Relaxed structures: amorphous Si60Al40 oxynitride with 32% N

A learned potential made each cell by melting and quenching, and DFT then relaxed it at 0 K.

A cell of the glass, with its volume free (Al16N20O42Si24), relaxed in r2SCAN+rVV10:
102
Lattice="10.6962 0 0 0 10.6962 0 0 0 10.6962" pbc="T T T"
O 0.511 8.492 0.029
N 2.983 9.626 0.01
O 6.854 4.163 0.054
N 8.617 8.621 0.113
Al 4.755 6.55 0.328
O 10.12 6.156 0.369
O 2.76 6.848 0.408
Si 2.02 8.353 0.654
O 10.016 0.689 0.751
N 0.074 3.241 1.034
Al 9.333 9.808 1.349
N 5.617 1.267 1.518
Si 6.932 4.719 1.549
N 6.192 6.345 1.49
Al 10.115 4.91 1.602
Al 6.152 10.212 1.777
Si 10.542 1.903 1.964
O 2.62 3.568 2.06
O 8.436 4.864 2.079
N 2.038 8.378 2.351
N 7.883 10.379 2.455
N 5.89 3.868 2.618
Si 6.57 7.37 2.729
O 1.085 1.346 2.822
O 9.188 2.137 2.838
N 5.466 8.735 2.806
Si 5.508 2.254 2.907
O 10.241 9.485 2.853
Si 2.264 4.843 2.96
N 0.663 5.379 2.969
Al 3.577 7.658 3.05
N 3.579 5.872 3.08
Al 2.515 2.279 3.236
O 8.13 7.695 3.313
Si 8.116 1.114 3.426
Si 0.896 8.782 3.51
O 4.122 1.817 3.627
Al 5.104 5.079 3.701
O 6.706 1.649 3.933
Al 8.582 9.348 3.878
O 6.31 6.437 4.141
Si 0.07 6.004 4.44
O 0.018 7.669 4.356
O 2.229 3.669 4.514
O 8.967 0.325 4.632
O 1.786 9.561 4.627
O 9.273 5.436 4.659
O 3.908 7.986 4.734
Al 7.976 6.492 4.8
Al 5.413 9.08 4.756
O 7.164 9.099 5.233
O 5.039 4.484 5.291
Si 2.95 9.024 5.627
N 1.022 5.721 5.814
O 0.687 0.871 5.873
N 4.306 10.031 5.871
Si 1.868 4.287 5.992
Si 9.818 0.607 6.092
O 8.271 7.057 6.519
O 9.167 1.929 6.734
Si 4.818 5.067 6.742
O 9.469 9.819 6.666
Al 8.079 8.852 6.768
O 3.115 5.025 6.872
O 2.336 8.259 6.857
O 1.077 3.219 6.98
Al 1.744 1.486 7.127
Al 1.954 6.623 7.116
O 5.204 6.618 7.064
Si 4.45 0.347 7.169
N 3.568 1.857 7.171
O 5.94 1.094 7.275
Al 10.005 3.173 7.629
O 9.333 4.757 7.638
Si 5.086 2.414 7.793
N 5.572 3.987 7.783
Si 8.694 6.161 7.966
O 1.475 0.246 8.349
O 7.139 8.809 8.273
Al 6.024 7.248 8.472
O 9.689 7.251 8.696
N 4.051 10.501 8.732
O 7.309 6.122 8.78
O 1.886 6.473 8.8
O 8.713 10.692 9.193
N 10.356 2.359 9.251
Si 2.529 0.225 9.564
O 5.365 2.254 9.556
Al 5.609 4.137 9.603
Si 7.668 9.527 9.709
O 1.689 4.232 9.894
Si 2.621 5.556 9.88
N 5.104 7.892 9.862
Si 4.577 9.448 9.929
Si 9.251 1.327 9.987
N 4.227 5.148 10.039
Si 0.959 2.864 10.325
Si 9.895 7.531 10.313
O 2.101 1.624 10.387
N 6.224 10.253 10.476
O 7.811 1.823 10.565
Si 6.242 1.374 10.665

A cell of the glass, with its volume free (Al16N20O42Si24), relaxed in r2SCAN+rVV10:
102
Lattice="10.5931 0 0 0 10.5931 0 0 0 10.5931" pbc="T T T"
O 7.904 1.622 0.045
Si 8.836 4.758 0.048
N 4.89 1.161 0.065
O 9.551 6.183 0.325
Al 2.768 8.636 0.272
O 1.81 2.105 0.408
N 3.509 4.071 0.435
Si 4.893 2.878 0.532
Si 1.771 3.702 0.493
O 9.762 3.502 0.607
O 4.477 9.081 0.724
O 7.46 4.681 0.869
N 1.841 9.965 1.041
O 10.23 1.006 1.113
Si 9.054 2.086 1.079
O 3.31 7.074 1.062
Si 4.992 7.377 1.276
Si 5.002 10.545 1.337
Si 1.242 0.921 1.375
O 6.629 10.149 1.387
O 0.702 7.655 1.565
Si 9.827 6.955 1.695
O 8.647 8.113 1.75
O 1.529 4.583 1.845
O 5.608 3.002 1.925
Al 3.178 5.464 1.949
O 4.982 5.83 2.175
Si 7.371 8.938 2.226
Al 7.115 3.783 2.345
Si 1.175 9.037 2.334
N 6.117 7.814 2.639
N 8.478 2.536 2.66
O 4.461 0.133 2.825
O 10.473 9.795 2.815
O 1.716 1.365 2.859
O 9.943 5.927 2.924
Al 0.79 5.061 3.507
Si 5.955 6.215 3.546
N 2.294 8.684 3.532
O 7.777 9.84 3.579
N 2.641 5.708 3.73
N 6.836 4.802 3.862
Si 9.431 2.723 4.032
O 0.39 3.368 4.004
Al 3.497 9.922 4.061
Al 9.503 10.103 4.135
Al 1.247 1.709 4.483
O 9.99 1.196 4.56
Al 1.969 7.325 4.605
Al 6.52 9.377 4.781
N 5.06 6.39 4.987
O 2.456 0.318 5.116
O 0.7 6.206 5.128
O 9.826 8.736 5.131
O 8.778 3.618 5.205
Si 3.547 5.588 5.175
O 7.282 7.91 5.343
N 4.738 9.243 5.301
Si 7.203 4.085 5.402
O 6.568 2.591 5.787
O 3.188 4.193 5.898
O 6.714 0.034 5.979
Si 8.752 7.958 6.044
Si 4.687 7.705 6.071
N 3.065 7.035 6.187
N 1.425 2.08 6.375
N 9.197 6.448 6.633
Si 2.166 0.53 6.739
O 6.898 4.934 6.734
Si 0.209 6.052 6.676
Si 7.135 1.418 6.788
Si 2.143 3.511 6.994
O 8.701 1.393 7.091
Al 5.237 10.125 7.061
N 0.787 4.569 7.301
O 8.647 9.01 7.308
Al 10.406 1.307 7.447
O 3.658 0.44 7.493
N 0.887 10.362 7.509
O 0.921 7.219 7.653
N 5.165 8.259 7.691
Al 8.081 5.618 7.783
Al 2.704 7.039 8.029
N 6.083 1.06 8.122
N 3.195 3.107 8.301
Al 0.716 8.848 8.487
Al 4.448 1.759 8.624
Si 10.577 3.968 8.745
O 3.664 5.79 8.746
O 7.559 7.108 8.718
O 0.041 2.375 8.761
Si 8.45 8.638 8.863
N 9.008 4.599 8.952
Si 6.128 7.961 9.093
O 2.365 8.379 9.189
Si 3.863 4.312 9.294
O 9.901 8.712 9.517
N 7.06 9.357 9.508
O 5.33 3.469 9.582
Al 6.769 0.587 9.839
O 1.12 4.496 9.847
O 5.628 7.089 10.383

A cell of the glass, with its volume free (Al16N20O42Si24), relaxed in r2SCAN+rVV10:
102
Lattice="10.7156 0 0 0 10.7156 0 0 0 10.7156" pbc="T T T"
O 1.102 8.228 0.069
N 3.699 8.365 0.258
N 6.886 1.909 0.355
Si 8.463 2.503 0.545
Al 4.892 5.251 0.609
Si 5.333 8.527 0.649
O 0.771 0.434 0.77
N 4.338 3.458 0.797
O 6.565 4.551 0.838
O 7.844 9.787 0.897
Si 5.943 3.007 1.227
O 8.95 6.037 1.18
Si 2.291 8.287 1.166
Al 1.308 3.361 1.712
N 2.544 1.882 1.841
Si 1.716 0.422 2.101
O 8.504 2.927 2.118
O 2.314 9.646 2.078
N 4.586 6.224 2.196
O 2.027 7.074 2.238
N 5.975 8.594 2.313
O 2.538 4.465 2.376
Si 7.575 9.302 2.486
Al 3.788 2.995 2.651
Si 8.602 6.419 2.657
N 5.645 2.634 2.844
Si 3.037 5.969 2.85
O 8.622 8.065 2.751
O 0.152 3.395 2.922
O 7.021 6.07 2.988
Si 5.723 7.099 3.164
Si 9.351 3.49 3.393
O 7.75 10.506 3.528
O 1.025 0.523 3.569
N 9.06 5.184 3.865
O 3.229 5.896 4.43
Si 5.669 2.762 4.489
O 3.989 0.473 4.609
O 8.967 2.483 4.591
N 3.871 3.043 4.731
Al 8.342 0.86 4.806
Al 7.266 5.599 4.887
N 6.015 7.067 4.911
O 6.036 4.319 4.984
O 9.842 7.531 4.996
Si 0.833 0.207 5.129
O 9.908 10.634 5.236
Al 4.209 4.828 5.353
Al 9.941 5.888 5.368
Si 3.241 1.62 5.488
N 6.47 1.605 5.522
O 1.215 9.362 5.709
Al 5.254 10.659 5.733
Al 10.151 8.906 5.887
O 4.34 8.969 5.876
N 1.723 1.226 6.149
O 0.657 5.41 6.13
Si 5.738 8.118 6.227
O 8.439 5.514 6.371
N 6.631 9.592 6.44
Al 2.727 8.684 6.63
O 2.669 6.982 6.779
O 4.157 1.322 6.91
O 4.371 4.855 7.027
O 8.281 0.803 7.095
Si 7.111 1.95 7.116
Si 1.456 6.111 7.334
O 9.21 9.026 7.316
O 7.744 3.349 7.467
Si 7.925 9.934 7.486
O 5.806 7.338 7.645
Si 8.473 4.756 7.875
Al 1.988 0.479 7.983
N 2.774 9.591 8.146
O 0.552 7.163 8.242
O 10.048 4.437 8.32
O 6.088 1.537 8.373
N 2.001 4.886 8.441
Si 4.461 1.741 8.476
Si 3.727 4.804 8.482
O 0.545 0.936 8.814
O 3.935 3.207 8.895
N 7.549 5.645 8.971
Si 6.081 6.55 9.054
O 7.636 9.953 9.127
Si 0.619 4.425 9.401
N 3.438 0.942 9.563
N 4.666 5.714 9.559
Al 3.665 9.771 9.699
Si 0.211 7.256 9.845
O 9.453 7.815 9.939
Si 0.259 1.414 10.298
Al 8.006 8.547 10.265
O 8.92 3.777 10.438
O 0.404 5.708 10.397
N 6.446 7.564 10.433
Al 6.911 0.229 10.479
N 1.078 3.04 10.502
O 9.386 1.334 10.631
O 5.393 10.05 10.569
Al 3.091 2.373 10.704
Al 8.011 5.22 10.705
